Relaxed point defects in AlSb (P63mc)

Each is one defect in a periodic cell, named by the atoms that it adds and removes. Nearby atoms may have rearranged, and its site needn't be the most stable one. Unless it was free, the lattice is the bulk crystal's, which may come from another functional.

One Sb vacancy (Al24Sb23, charge +3), relaxed in r2SCAN+rVV10:
47
Lattice="8.6787 0 -7.1564 -4.3394 7.516 -7.1564 4.3394 7.516 7.1564" pbc="T T T"
Al 4.367 4.986 -10.672
Al 1.749 8.526 -10.578
Sb 4.293 5 -8.029
Sb 2.128 8.733 -8.008
Sb 6.496 8.764 -8.029
Al 6.446 6.244 -7.165
Al 4.308 10.01 -7.211
Al 6.502 13.743 -7.158
Al 2.121 6.216 -7.122
Al 8.678 10.003 -7.129
Sb 4.341 2.581 -4.52
Sb -2.172 6.211 -4.509
Sb 2.186 6.29 -4.464
Sb 6.461 6.3 -4.51
Sb 4.36 10.046 -4.541
Sb 8.69 10.025 -4.469
Sb 0.065 10.1 -4.501
Sb 6.571 13.737 -4.505
Al 2.204 1.254 -3.574
Al 0.043 5.025 -3.568
Al 2.223 8.793 -3.576
Al 6.509 8.814 -3.575
Al 4.357 12.522 -3.575
Al 4.337 5.048 -3.527
Al 0.058 12.559 -3.509
Al 8.699 5.55 -3.425
Al -1.698 8.526 -3.426
Sb 2.218 1.196 -0.884
Sb 4.327 5.011 -0.884
Sb 8.639 5.017 -0.871
Sb -0.023 5.072 -0.876
Sb 10.742 8.717 -0.902
Sb 2.152 8.774 -0.909
Sb 6.452 8.753 -0.91
Sb -0.025 12.497 -0.871
Sb 4.321 12.493 -0.909
Al -0.033 2.482 -0.625
Al 4.321 2.531 0.003
Al 2.177 6.278 -0.026
Al 6.463 6.275 0.029
Al 4.308 10.005 0.015
Al 8.601 10.013 -0.026
Al 2.155 13.718 -0.02
Sb 2.267 6.268 2.637
Sb 6.539 6.275 2.687
Sb 4.369 10.032 2.696
Al 2.181 8.78 3.565

One Sb vacancy (Al24Sb23, charge -3), loosely relaxed in r2SCAN+rVV10:
47
Lattice="8.6787 0 -7.1564 -4.3394 7.516 -7.1564 4.3394 7.516 7.1564" pbc="T T T"
Al 6.16 8.759 -10.722
Sb 2.141 8.774 -8.215
Sb 4.272 4.989 -8.062
Sb 6.421 8.726 -8.02
Al 4.293 2.495 -7.091
Al 6.451 6.22 -7.117
Al 2.145 6.347 -7.131
Al 0.01 9.932 -7.111
Al 4.217 9.956 -7.071
Al 8.59 9.987 -7.148
Al 6.454 13.757 -7.074
Al 8.505 2.373 -7.003
Sb -2.156 6.235 -4.468
Sb 8.65 10.025 -4.479
Al 8.254 2.242 -4.433
Sb 4.682 2.447 -4.442
Sb 2.149 6.275 -4.438
Sb 6.484 6.279 -4.432
Sb -0.165 9.972 -4.418
Sb 4.3 10.128 -4.393
Sb 6.654 14.158 -4.432
Al 2.347 1.315 -3.591
Al 8.491 4.692 -3.55
Al 4.319 4.949 -3.605
Al -0.019 4.963 -3.563
Al 6.464 8.782 -3.563
Al 8.625 12.559 -3.615
Al 4.493 12.702 -3.601
Al 2.089 8.805 -3.528
Sb 10.736 8.701 -0.998
Sb 2.099 1.267 -0.89
Sb -0.089 4.899 -0.876
Sb 4.286 4.951 -0.888
Sb 8.637 4.958 -0.85
Sb 6.465 8.736 -0.882
Sb -0.057 12.504 -0.895
Sb 4.327 12.538 -0.9
Sb 2.103 8.712 -0.844
Al 2.088 6.158 0.023
Al 6.46 6.215 0.028
Al 4.297 10.009 -0.001
Al 2.132 13.773 -0.003
Sb 2.029 6.113 2.701
Sb 6.515 6.282 2.714
Sb 4.391 9.957 2.677
Al 2.139 8.672 3.512
Al 4.3 4.989 3.579

One Sb vacancy (Al24Sb23, charge +1), relaxed in r2SCAN+rVV10:
47
Lattice="8.6787 0 -7.1564 -4.3394 7.516 -7.1564 4.3394 7.516 7.1564" pbc="T T T"
Al 6.374 8.851 -10.802
Sb 4.298 4.974 -8.069
Sb 2.206 8.776 -8.144
Sb 6.451 8.803 -8.112
Al 2.156 6.27 -7.183
Al 6.458 6.266 -7.228
Al 8.65 10.012 -7.173
Al 6.495 13.742 -7.193
Al -2.172 6.241 -7.114
Al 4.31 10.014 -7.097
Al 8.641 2.477 -6.932
Sb 6.518 6.251 -4.55
Sb 2.149 6.286 -4.491
Sb 8.689 9.993 -4.486
Sb -0.052 10.053 -4.528
Sb 6.557 13.839 -4.518
Sb 4.429 2.503 -4.448
Sb -2.187 6.292 -4.436
Sb 4.327 10.066 -4.439
Al 6.75 1.361 -3.701
Al 4.335 5.036 -3.614
Al 8.681 4.963 -3.631
Al 2.121 8.783 -3.566
Al 6.518 8.762 -3.568
Al 0.052 12.522 -3.564
Al 8.669 12.5 -3.589
Al 4.368 12.591 -3.553
Al 2.201 1.256 -3.512
Al 0.013 4.993 -3.529
Sb 8.655 4.965 -0.952
Sb 4.318 5.019 -0.938
Sb 2.136 8.76 -0.899
Sb 6.489 8.752 -0.901
Sb 0.007 12.519 -0.896
Sb 4.328 12.522 -0.889
Sb 2.137 1.255 -0.807
Sb -0.014 4.964 -0.812
Sb 10.836 8.77 -0.831
Al 4.36 2.513 -0.057
Al 6.486 6.243 -0.027
Al 2.165 6.258 0.002
Al 4.319 10.004 -0.003
Al 8.637 10.002 0.036
Sb 2.211 6.218 2.678
Sb 6.531 6.283 2.66
Sb 4.377 10.003 2.679
Al 2.192 8.75 3.614

One Sb vacancy (Al24Sb23, charge -1), loosely relaxed in r2SCAN+rVV10:
47
Lattice="8.6787 0 -7.1564 -4.3394 7.516 -7.1564 4.3394 7.516 7.1564" pbc="T T T"
Al 6.099 8.916 -11.305
Sb 6.411 8.789 -8.357
Sb 4.317 4.975 -8.091
Sb 2.254 8.805 -8.123
Al 6.491 6.282 -7.26
Al 2.167 6.278 -7.19
Al 8.581 9.975 -7.236
Al 4.395 2.487 -7.121
Al 4.384 10.006 -7.084
Al 6.492 13.79 -7.107
Al 8.923 2.242 -6.597
Sb 6.498 6.303 -4.55
Sb -2.158 6.252 -4.46
Sb 2.086 6.305 -4.483
Sb -0.089 10.04 -4.533
Sb 8.668 10.015 -4.507
Sb 4.451 2.565 -4.445
Sb 4.35 10.116 -4.415
Sb 6.609 14.149 -4.435
Al 2.246 1.261 -3.588
Al 7.014 1.947 -3.629
Al 8.327 4.522 -3.558
Al 4.299 5.106 -3.639
Al 2.108 8.817 -3.567
Al 8.627 12.564 -3.635
Al 4.44 12.685 -3.594
Al -0.009 4.936 -3.459
Al 10.833 8.665 -3.526
Al 6.514 8.771 -3.549
Sb 2.241 1.189 -0.913
Sb 4.305 5.034 -0.937
Sb 8.663 4.988 -0.884
Sb 2.13 8.729 -0.881
Sb 6.552 8.734 -0.873
Sb -0.02 12.517 -0.885
Sb 4.366 12.484 -0.924
Sb 10.987 8.801 -0.786
Sb -0.006 4.805 -0.715
Al 4.403 2.509 -0.061
Al 6.49 6.219 0.014
Al 4.346 9.973 -0.013
Al 2.203 13.702 0.01
Al 2.117 6.214 0.069
Sb 6.494 6.263 2.691
Sb 4.353 9.96 2.674
Sb 1.962 6.065 2.763
Al 4.278 5.01 3.585

One Sb vacancy (Al24Sb23, charge -2, atomic moments summing to 0.4 μB), relaxed in r2SCAN+rVV10:
47
Lattice="8.6787 0 -7.1564 -4.3394 7.516 -7.1564 4.3394 7.516 7.1564" pbc="T T T"
Al 6.095 8.787 -10.85
Sb 2.231 8.818 -8.282
Sb 4.294 4.982 -8.069
Sb 6.424 8.763 -8.105
Al 6.464 6.249 -7.162
Al 2.164 6.351 -7.197
Al 0.046 9.961 -7.186
Al 8.607 9.993 -7.172
Al 4.324 2.491 -7.092
Al 4.274 10 -7.07
Al 6.471 13.756 -7.086
Al 8.567 2.329 -6.825
Sb -2.163 6.229 -4.456
Sb 2.129 6.284 -4.481
Sb 6.495 6.299 -4.472
Sb -0.177 9.983 -4.479
Sb 8.663 10.009 -4.485
Sb 4.676 2.478 -4.43
Sb 4.299 10.123 -4.397
Sb 6.647 14.133 -4.438
Al 7.812 2.092 -4.139
Al 2.337 1.294 -3.569
Al 8.434 4.633 -3.552
Al 4.324 5.004 -3.628
Al 6.475 8.786 -3.559
Al 8.627 12.542 -3.62
Al 4.469 12.697 -3.605
Al -0.011 4.95 -3.526
Al 2.071 8.802 -3.549
Sb 2.115 1.258 -0.86
Sb 4.292 4.985 -0.913
Sb 8.645 4.986 -0.859
Sb 2.118 8.719 -0.863
Sb 6.49 8.747 -0.878
Sb 10.795 8.722 -0.936
Sb -0.034 12.513 -0.894
Sb 4.345 12.532 -0.914
Sb -0.063 4.861 -0.806
Al 2.1 6.181 0.041
Al 6.467 6.228 0.022
Al 4.315 10.009 -0.005
Al 2.162 13.756 0.007
Sb 2.003 6.087 2.726
Sb 6.503 6.278 2.707
Sb 4.4 9.954 2.678
Al 2.158 8.659 3.543
Al 4.293 4.986 3.575

One Sb vacancy (Al24Sb23, charge -4, atomic moments summing to 0.3 μB), loosely relaxed in r2SCAN+rVV10:
47
Lattice="8.6787 0 -7.1564 -4.3394 7.516 -7.1564 4.3394 7.516 7.1564" pbc="T T T"
Al 6.146 8.876 -10.785
Sb 2.122 8.757 -8.22
Sb 4.264 4.987 -8.058
Sb 6.414 8.725 -8.055
Al 8.578 9.983 -7.15
Al 4.301 2.488 -7.079
Al 6.451 6.226 -7.12
Al 2.126 6.343 -7.126
Al 0.006 9.911 -7.103
Al 4.208 9.945 -7.098
Al 6.433 13.756 -7.055
Al 8.555 2.407 -6.909
Sb -2.173 6.295 -4.458
Sb 8.661 10.04 -4.473
Al 8.168 2.201 -4.373
Sb 4.65 2.423 -4.425
Sb 6.526 6.245 -4.432
Sb 2.163 6.266 -4.435
Sb -0.124 9.982 -4.414
Sb 4.312 10.066 -4.413
Sb 6.6 14.139 -4.404
Al 2.322 1.33 -3.603
Al 8.583 4.63 -3.615
Al 4.339 4.932 -3.608
Al -0.035 4.996 -3.569
Al 6.486 8.756 -3.573
Al 4.491 12.64 -3.619
Al 8.613 12.585 -3.616
Al 2.118 8.792 -3.54
Sb 10.776 8.721 -0.961
Sb 2.088 1.268 -0.898
Sb -0.088 4.902 -0.883
Sb 4.285 4.938 -0.891
Sb 8.638 4.951 -0.882
Sb 2.1 8.715 -0.855
Sb 6.466 8.732 -0.883
Sb -0.069 12.508 -0.893
Sb 4.311 12.528 -0.904
Al 2.09 6.165 0.021
Al 6.465 6.201 0.024
Al 4.29 10.006 0.005
Al 2.119 13.777 0.007
Sb 2.055 6.161 2.701
Sb 6.523 6.279 2.714
Sb 4.36 9.989 2.682
Al 2.148 8.709 3.543
Al 4.312 5.004 3.571

One Al vacancy (Al23Sb24, charge -3), loosely relaxed in r2SCAN+rVV10:
47
Lattice="8.6787 0 -7.1564 -4.3394 7.516 -7.1564 4.3394 7.516 7.1564" pbc="T T T"
Al 4.378 5.043 -10.742
Al 6.445 8.836 -10.717
Sb 4.344 4.98 -8.053
Sb 2.131 8.748 -8.055
Sb 6.481 8.749 -8.033
Al 2.167 6.236 -7.164
Al 6.59 6.204 -7.2
Al -2.179 6.363 -7.198
Al 8.648 10.032 -7.16
Al 4.301 9.999 -7.144
Sb 8.721 2.52 -4.686
Sb 4.376 2.497 -4.493
Sb -2.129 6.308 -4.492
Sb 2.189 6.269 -4.479
Sb 6.564 6.255 -4.49
Sb -0.001 10.026 -4.491
Sb 4.362 10.038 -4.464
Sb 8.72 10.036 -4.476
Sb 6.543 13.824 -4.496
Al 6.634 1.329 -3.587
Al 8.718 4.91 -3.564
Al 4.38 5.011 -3.586
Al 2.176 8.785 -3.576
Al 6.546 8.762 -3.581
Al 4.38 12.564 -3.58
Al 2.217 1.279 -3.471
Al 0.008 5.042 -3.485
Al 10.878 8.765 -3.485
Sb 4.293 4.983 -0.895
Sb 8.659 4.996 -0.881
Sb 2.132 8.748 -0.897
Sb 6.482 8.756 -0.902
Sb -0.025 12.547 -0.896
Sb 4.31 12.517 -0.9
Sb 1.924 1.362 -0.825
Sb -0.031 4.755 -0.841
Sb 11.019 8.872 -0.834
Al 4.22 2.417 -0.046
Al 2.035 6.197 -0.041
Al 6.47 6.237 -0.002
Al 10.802 6.358 -0.048
Al 8.733 9.93 -0.048
Al 4.305 10.005 0.015
Sb 2.164 6.28 2.665
Sb 6.529 6.297 2.682
Sb 4.369 10.04 2.677
Al 4.349 5.026 3.57

One Al vacancy (Al23Sb24, charge -2, atomic moments summing to 0.5 μB), loosely relaxed in r2SCAN+rVV10:
47
Lattice="8.6787 0 -7.1564 -4.3394 7.516 -7.1564 4.3394 7.516 7.1564" pbc="T T T"
Al 4.378 5.04 -10.739
Al 2.286 8.843 -10.714
Al 6.424 8.824 -10.718
Sb 4.347 5.02 -8.052
Sb 2.105 8.782 -8.033
Sb 6.477 8.765 -8.035
Al 4.421 2.493 -7.154
Al 6.591 6.232 -7.192
Al -2.166 6.345 -7.192
Al 2.162 6.256 -7.156
Al 8.667 10.018 -7.159
Al 4.308 10.027 -7.128
Sb 8.698 2.513 -4.703
Sb 4.373 2.497 -4.463
Sb -2.138 6.304 -4.493
Sb 2.178 6.265 -4.477
Sb 6.555 6.253 -4.486
Sb -0.02 10.016 -4.486
Sb 4.358 10.034 -4.453
Sb 8.713 10.038 -4.474
Sb 6.542 13.826 -4.472
Al 8.696 4.903 -3.564
Al 4.368 5.018 -3.584
Al 2.165 8.776 -3.579
Al 6.547 8.756 -3.582
Al 4.371 12.559 -3.58
Al 2.196 1.259 -3.49
Al -0.005 5.043 -3.491
Sb 4.294 4.99 -0.898
Sb 8.68 5.029 -0.882
Sb 2.145 8.718 -0.901
Sb 6.543 8.757 -0.906
Sb 11.008 8.845 -0.892
Sb 0.006 12.522 -0.906
Sb 4.32 12.52 -0.907
Sb 1.881 1.335 -0.846
Sb -0.063 4.738 -0.847
Al 4.185 2.445 -0.025
Al 2.039 6.177 -0.029
Al 6.484 6.246 0.006
Al 10.876 6.324 -0.005
Al 4.338 9.999 -0.015
Sb 4.389 10.056 2.643
Sb 2.153 6.261 2.674
Sb 6.521 6.283 2.68
Al 4.344 5.012 3.564
Al 2.227 8.775 3.593

One interstitial Sb atom (Al24Sb25, charge +1), relaxed in r2SCAN+rVV10:
49
Lattice="8.6787 0 -7.1564 -4.3394 7.516 -7.1564 4.3394 7.516 7.1564" pbc="T T T"
Sb 4.178 8.505 -12.192
Al 4.275 5.047 -10.712
Al 2.027 8.635 -10.637
Sb 6.442 8.799 -8.055
Sb 4.258 5.043 -8.042
Sb 2.113 8.767 -7.999
Al 4.26 2.557 -7.124
Al 2.082 6.259 -7.129
Al 6.407 6.298 -7.129
Al 4.274 10.012 -7.128
Al 8.62 10.042 -7.141
Al 6.405 13.756 -7.095
Sb 9.886 3.419 -5.106
Sb 4.401 2.579 -4.476
Sb 2.188 6.281 -4.459
Sb 6.51 6.311 -4.462
Sb 4.35 9.95 -4.458
Sb 8.681 10.079 -4.47
Sb -2.138 6.199 -4.445
Sb 0.127 10.08 -4.444
Sb 6.306 13.635 -4.408
Al 2.288 1.24 -3.624
Al -2.026 8.744 -3.553
Al 0.081 5.019 -3.517
Al 4.356 5.058 -3.526
Al 8.72 5.199 -3.516
Al 2.234 8.733 -3.488
Al 6.551 8.796 -3.516
Al 4.198 12.389 -3.487
Sb 2.216 1.205 -0.981
Sb 4.259 5.032 -0.861
Sb 8.599 4.985 -0.883
Sb 10.714 8.76 -0.88
Sb -0.085 12.556 -0.851
Sb -0.067 5.088 -0.848
Sb 2.116 8.782 -0.834
Sb 6.456 8.776 -0.848
Sb 4.255 12.501 -0.835
Al -0.008 2.466 -0.28
Al 4.287 2.533 0.033
Al 6.444 6.254 0.012
Al 2.094 13.779 0.035
Al 2.13 6.294 0.101
Al 4.287 10.017 0.072
Sb 6.511 6.259 2.674
Sb 4.443 10.06 2.738
Sb 2.223 6.499 2.77
Al 4.329 5.105 3.634
Al 2.213 8.969 3.622

One interstitial Sb atom (Al24Sb25, charge +3), loosely relaxed in r2SCAN+rVV10:
49
Lattice="8.6787 0 -7.1564 -4.3394 7.516 -7.1564 4.3394 7.516 7.1564" pbc="T T T"
Sb 4.305 7.517 -13.334
Al 4.411 4.988 -10.682
Al 2.207 8.816 -10.685
Sb 6.518 8.816 -8.056
Sb 4.354 4.992 -8.033
Sb 2.145 8.726 -8.038
Al 4.303 2.517 -7.058
Al 2.198 6.243 -7.142
Al 6.457 6.325 -7.146
Al 4.315 9.947 -7.144
Al 8.706 9.958 -7.079
Al 0.044 10.061 -7.087
Sb 8.748 2.58 -4.47
Sb -2.094 6.305 -4.454
Sb 2.235 6.315 -4.49
Sb 6.521 6.337 -4.492
Sb 4.422 10.017 -4.493
Sb 4.396 2.561 -4.41
Sb 8.765 10.024 -4.428
Sb 0.116 10.078 -4.431
Sb 6.537 13.774 -4.445
Al 2.228 1.284 -3.573
Al 0.142 5.015 -3.589
Al 4.387 5.07 -3.55
Al 8.677 5.146 -3.589
Al -2.05 8.85 -3.552
Al 4.279 12.476 -3.589
Al 2.26 8.793 -3.549
Al 6.587 8.811 -3.542
Sb 2.193 1.277 -0.87
Sb 8.503 4.901 -0.95
Sb 4.288 5.015 -0.893
Sb -0.038 5.173 -0.944
Sb 6.549 8.743 -0.887
Sb 2.189 8.776 -0.891
Sb 10.808 8.756 -0.882
Sb 4.453 12.432 -0.938
Sb -0.022 12.479 -0.885
Al -0.008 2.717 -0.063
Al 10.639 6.117 -0.079
Al 2.335 13.677 -0.052
Al 2.167 6.289 0.019
Al 6.434 6.263 0.018
Al 4.375 9.954 0.017
Sb 2.209 6.278 2.688
Sb 6.545 6.317 2.679
Sb 4.42 10.051 2.682
Al 4.388 5.073 3.575
Al 2.276 8.776 3.562

One interstitial Sb atom (Al24Sb25, charge -1), loosely relaxed in r2SCAN+rVV10:
49
Lattice="8.6787 0 -7.1564 -4.3394 7.516 -7.1564 4.3394 7.516 7.1564" pbc="T T T"
Sb 4.979 6.873 -11.927
Al 2.324 8.686 -10.726
Sb 6.445 8.715 -8.103
Sb 4.224 4.94 -8.003
Sb 2.113 8.687 -8.041
Al 6.412 6.228 -7.189
Al 4.276 9.98 -7.195
Al 8.601 9.982 -7.192
Al 8.64 2.471 -7.059
Al 2.042 6.19 -7.09
Al -0.032 9.983 -7.109
Al 6.419 13.71 -7.092
Sb -0.83 6.851 -4.847
Sb 6.525 6.38 -4.515
Sb 4.316 10.034 -4.518
Sb 8.694 9.991 -4.504
Sb 0.079 10.227 -4.453
Sb 4.473 2.512 -4.425
Sb 8.7 2.726 -4.398
Sb 2.37 6.211 -4.42
Sb 6.197 13.68 -4.419
Al 8.646 5.201 -3.554
Al 2.17 8.76 -3.597
Al 6.499 8.847 -3.562
Al -2.112 8.885 -3.602
Al 2.245 1.365 -3.543
Al 0.191 4.939 -3.47
Al 4.521 4.993 -3.526
Al 10.886 8.829 -3.512
Al 8.368 12.382 -3.488
Al 4.066 12.47 -3.529
Sb 2.12 1.257 -0.889
Sb 4.285 4.981 -0.871
Sb 8.585 5.001 -0.898
Sb 2.105 8.729 -0.918
Sb 6.452 8.754 -0.885
Sb -0.105 12.49 -0.923
Sb 4.182 12.478 -0.884
Sb -0.078 4.966 -0.844
Sb 10.811 8.724 -0.829
Al 2.096 6.237 0.006
Al 6.428 6.25 0.033
Al 4.264 9.986 0.007
Al 8.631 9.971 0.068
Al 2.015 13.786 0.077
Sb 2.14 6.367 2.678
Sb 6.419 6.404 2.695
Sb 4.382 10.025 2.681
Al 4.299 5.169 3.589

One interstitial Sb atom (Al24Sb25, charge -3), relaxed in r2SCAN+rVV10:
49
Lattice="8.6787 0 -7.1564 -4.3394 7.516 -7.1564 4.3394 7.516 7.1564" pbc="T T T"
Sb 4.299 7.497 -12.489
Al 4.318 5.259 -10.929
Al 2.39 8.651 -10.921
Al 6.32 8.656 -10.925
Sb 4.335 5.018 -8.198
Sb 2.184 8.714 -8.195
Sb 6.454 8.737 -8.187
Al 2.136 6.196 -7.269
Al 6.535 6.239 -7.264
Al 4.298 10.033 -7.264
Al 0.035 9.982 -7.225
Al 8.608 9.986 -7.223
Al 8.707 2.413 -6.915
Al -2.285 6.278 -6.904
Al 6.533 13.828 -6.869
Sb 2.388 6.196 -4.583
Sb 6.571 6.416 -4.565
Sb 4.206 9.933 -4.567
Sb 4.48 2.458 -4.544
Sb -0.093 9.963 -4.538
Sb 8.678 10.165 -4.536
Sb 8.734 3.042 -4.288
Sb -1.7 6.041 -4.277
Sb 6.01 13.514 -4.241
Al 2.312 1.179 -3.58
Al 4.536 4.982 -3.638
Al 2.091 8.671 -3.646
Al 6.483 8.901 -3.639
Al 0.434 4.861 -3.48
Al 8.751 5.472 -3.478
Al 3.93 12.277 -3.44
Sb 4.345 5.003 -0.951
Sb 2.189 1.216 -0.914
Sb 2.131 8.743 -0.95
Sb 6.477 8.767 -0.942
Sb 10.85 8.788 -0.903
Sb -0.069 12.509 -0.897
Sb 0.067 4.905 -0.843
Sb 8.721 5.111 -0.842
Sb 4.18 12.487 -0.807
Al 8.668 10.047 -0.075
Al 6.493 6.248 0.007
Al 2.163 6.259 0.007
Al 4.308 9.989 0.018
Sb 6.345 6.206 2.676
Sb 2.242 6.505 2.667
Sb 4.498 9.97 2.687
Al 4.209 4.967 3.586
Al 2.211 8.98 3.596

One interstitial Sb atom (Al24Sb25, charge -2, atomic moments summing to 0.4 μB), relaxed in r2SCAN+rVV10:
49
Lattice="8.6787 0 -7.1564 -4.3394 7.516 -7.1564 4.3394 7.516 7.1564" pbc="T T T"
Sb 4.343 7.536 -12.475
Al 4.325 5.235 -10.872
Al 2.362 8.66 -10.877
Al 6.373 8.679 -10.914
Sb 4.336 5.024 -8.165
Sb 2.191 8.731 -8.169
Sb 6.466 8.756 -8.184
Al 2.136 6.211 -7.257
Al 6.523 6.265 -7.25
Al 4.315 10.033 -7.245
Al 8.621 9.994 -7.211
Al 8.723 2.449 -6.999
Al -2.237 6.289 -6.967
Al 6.556 13.843 -6.906
Sb 2.311 6.195 -4.568
Sb 6.521 6.421 -4.556
Sb 4.227 9.919 -4.557
Sb 4.474 2.473 -4.539
Sb -0.059 9.983 -4.532
Sb 8.683 10.153 -4.525
Sb 8.73 2.989 -4.346
Sb -1.744 6.054 -4.311
Sb 6.047 13.53 -4.27
Al 2.318 1.184 -3.586
Al 4.478 4.993 -3.634
Al 2.103 8.675 -3.625
Al 6.497 8.899 -3.619
Al 0.367 4.807 -3.498
Al 8.671 5.423 -3.467
Al 3.953 12.282 -3.461
Sb 2.213 1.235 -0.924
Sb 0.039 4.941 -0.868
Sb 4.341 5.013 -0.948
Sb 2.136 8.743 -0.936
Sb 6.49 8.769 -0.934
Sb 10.856 8.788 -0.907
Sb -0.045 12.518 -0.89
Sb 8.727 5.101 -0.835
Sb 4.212 12.478 -0.825
Al 4.383 2.488 -0.058
Al 8.676 10.045 -0.064
Al 2.159 6.253 0.003
Al 6.495 6.252 0.003
Al 4.316 9.983 0.016
Sb 6.356 6.217 2.674
Sb 2.191 6.425 2.673
Sb 4.477 9.918 2.681
Al 4.221 4.979 3.595
Al 2.19 8.915 3.587

One interstitial Al atom (Al25Sb24, charge +3), loosely relaxed in r2SCAN+rVV10:
49
Lattice="8.6787 0 -7.1564 -4.3394 7.516 -7.1564 4.3394 7.516 7.1564" pbc="T T T"
Al 2.112 8.738 -10.692
Al 6.613 8.826 -10.516
Sb 4.317 4.967 -8.035
Sb 2.124 8.749 -8.042
Sb 6.444 8.753 -7.915
Al 8.533 2.611 -7.286
Al 6.491 13.759 -7.152
Al 6.455 6.218 -7.126
Al 2.195 6.264 -7.138
Al -0.013 10.02 -7.129
Al 4.258 10.029 -7.124
Al 8.662 9.991 -7.121
Al -3.152 8.2 -5.796
Sb 4.337 2.519 -4.465
Sb 6.541 6.249 -4.47
Sb 2.282 6.328 -4.489
Sb 0.013 10.021 -4.466
Sb 4.362 10.049 -4.47
Sb 8.675 10.015 -4.469
Sb 6.555 13.797 -4.492
Sb 8.623 2.572 -4.412
Sb -2.145 6.19 -4.405
Al 0.216 5.013 -3.583
Al 8.776 5.188 -3.551
Al 2.208 8.808 -3.557
Al 6.513 8.767 -3.568
Al 10.85 8.809 -3.564
Al 0.026 12.532 -3.582
Al 4.393 12.541 -3.589
Al 4.386 5.008 -3.546
Al 8.632 12.48 -3.526
Sb 2.166 1.254 -1.017
Sb 4.305 4.983 -0.895
Sb 8.667 4.993 -0.905
Sb -0.001 5.11 -0.924
Sb 6.467 8.725 -0.903
Sb 10.774 8.743 -0.902
Sb 2.133 8.776 -0.907
Sb -0.056 12.475 -0.917
Sb 4.422 12.493 -0.919
Al 2.192 13.594 -0.125
Al 6.482 6.225 -0.02
Al 2.191 6.294 0.002
Al 4.31 9.988 -0.023
Al 8.605 9.984 0.019
Sb 6.544 6.208 2.653
Sb 2.257 6.326 2.657
Sb 4.307 10.069 2.651
Al 6.474 8.736 3.37

Sb in place of one Al atom (Al47Sb49, charge +2), relaxed in r2SCAN+rVV10:
96
Lattice="0 0 14.3129 13.0181 7.516 0 0 15.032 0" pbc="T T T"
Al 4.399 2.554 0.049
Al 2.245 6.289 0.049
Al 6.515 6.262 0.026
Al 4.337 10.017 0.016
Sb 13.011 10.011 0.013
Al 8.609 10.06 0.048
Al 2.155 13.699 0.048
Al 6.501 13.777 0.024
Al 10.779 13.8 0.045
Al 8.676 17.531 0.016
Al 13.013 17.525 0.024
Al 10.853 21.21 0.047
Sb 4.366 2.525 2.701
Sb 2.2 6.28 2.702
Sb 6.52 6.269 2.687
Sb 0.009 10.022 2.686
Sb 4.348 10.028 2.679
Sb 8.668 10.04 2.7
Sb 2.17 13.762 2.701
Sb 6.515 13.784 2.687
Sb 10.836 13.793 2.697
Sb 8.686 17.546 2.68
Sb 10.859 21.278 2.699
Sb 0.008 2.51 2.863
Al 4.358 5.024 3.612
Al 8.669 5.006 3.596
Al 0.005 5.098 3.6
Al 10.78 8.731 3.601
Al 2.177 8.791 3.595
Al 6.496 8.766 3.595
Al 0 12.512 3.612
Al 4.353 12.522 3.594
Al 8.669 12.538 3.611
Al 2.245 16.248 3.601
Al 6.529 16.282 3.594
Al 10.848 16.305 3.593
Sb 4.341 5.009 6.272
Sb 2.163 8.769 6.261
Sb 6.495 8.765 6.261
Sb 10.839 8.761 6.272
Sb 4.336 12.518 6.26
Sb 8.666 12.525 6.273
Sb 13.011 12.527 6.27
Sb 2.164 16.278 6.271
Sb 6.505 16.282 6.26
Sb 10.841 16.281 6.259
Sb 8.67 20.035 6.261
Sb 13.009 20.031 6.273
Al 13.013 10.018 7.149
Al 2.178 6.268 7.154
Al 6.513 6.265 7.164
Al 4.334 10.018 7.167
Al 8.661 10.021 7.156
Al 2.168 13.761 7.154
Al 6.498 13.781 7.164
Al 10.834 13.783 7.158
Al 4.346 17.538 7.155
Al 8.676 17.533 7.164
Al 13.012 17.525 7.165
Al 10.841 21.279 7.157
Sb 0.007 2.506 9.843
Sb 2.189 6.281 9.832
Sb 6.521 6.267 9.835
Sb 0.007 10.021 9.835
Sb 4.347 10.027 9.839
Sb 8.669 10.029 9.833
Sb 2.18 13.77 9.832
Sb 6.515 13.784 9.835
Sb 10.844 13.794 9.835
Sb 4.363 17.549 9.831
Sb 8.684 17.544 9.837
Sb 10.854 21.282 9.833
Al 0.005 5.026 10.665
Al 4.348 5.019 10.724
Al 8.675 5.01 10.736
Al 2.173 8.782 10.733
Al 6.503 8.765 10.735
Al 10.838 8.763 10.668
Al 0.004 12.522 10.724
Al 4.349 12.528 10.735
Al 8.677 12.531 10.727
Al 2.187 16.283 10.667
Al 6.518 16.284 10.732
Al 10.849 16.297 10.735
Sb 4.349 5.015 13.398
Sb 8.664 5.004 13.408
Sb 0.004 5.163 13.372
Sb 10.69 8.675 13.371
Sb 2.156 8.767 13.407
Sb 6.496 8.753 13.408
Sb 4.34 12.525 13.409
Sb 8.663 12.526 13.401
Sb 2.306 16.204 13.374
Sb 6.5 16.271 13.406
Sb 10.848 16.281 13.408
Sb 13.012 20.023 13.398
